Crystal record: HgMnF4 (P-43m)

This crystal was built from InTiF4 (P-43m; itself a randomly generated crystal) by replacing Ti by Mn, then replacing In by Hg.

GPAW relaxed the cell in PBEsol, with GPAW's PBE PAW data sets, plane waves to 600 eV, Gaussian smearing of 0.1 eV. A copy was also relaxed with the machine-learned potential MACE-MPA-0.

Computing times, on virtual CPUs of a shared server
Method | k-points | One run
PBEsol (GPAW) | 6×6×6 | 2.5 min on 8 CPUs
MACE-MPA-0 | n/a | under 1 s on 1 CPU
One run is the wall time to compute the 12-atom cell from scratch, at fixed geometry with those k-points, plus any analysis of its bands, orbitals and charges, which differs between methods.

A machine-learned potential finds that this structure, once disturbed, distorts and gains at least 159 meV per atom. PBEsol often misses the gap of magnetic compounds like this one. The formation energy's elemental references include antiferromagnetic fcc Mn. Bulk HgMnF4 was computed with one antiparallel order, which can lower its symmetry. At its relaxed geometry under PBEsol, the parallel order ends within 15 meV per magnetic atom, so the true order is left open.

The crystal is cubic (P-43m). Its 12-atom cell in extended XYZ format, in Å:
12
Lattice="-4.7975 0 4.7975 -4.7975 4.7975 0 -4.7975 0 -4.7975" pbc="T T T"
F -3.678 1.12 1.12
F -10.715 3.678 1.12
F -5.917 1.12 -1.12
F -8.475 3.678 -1.12
F -8.475 1.12 1.12
F -5.917 3.678 1.12
F -5.917 1.12 3.678
F -8.475 3.678 3.678
Mn 0 0 0
Mn -4.797 0 0
Hg -7.196 2.399 -2.399
Hg -7.196 2.399 2.399

Mn has 4 F at 1.94 Å; Hg has 4 F at 2.22 Å.

Property | PBEsol | MACE-MPA-0
Formation energy (eV/atom) | −1.630 | n/a
Volume per atom (Å³) | 18.40 | 19.38

It has no band gap in PBEsol. Local-orbital revPBE in the program SIESTA disagrees on the band gap, giving 0.25 eV.

At 0 K, MACE-MPA-0 finds it unstable, with imaginary vibration at the zone centre (down to 54i cm⁻¹).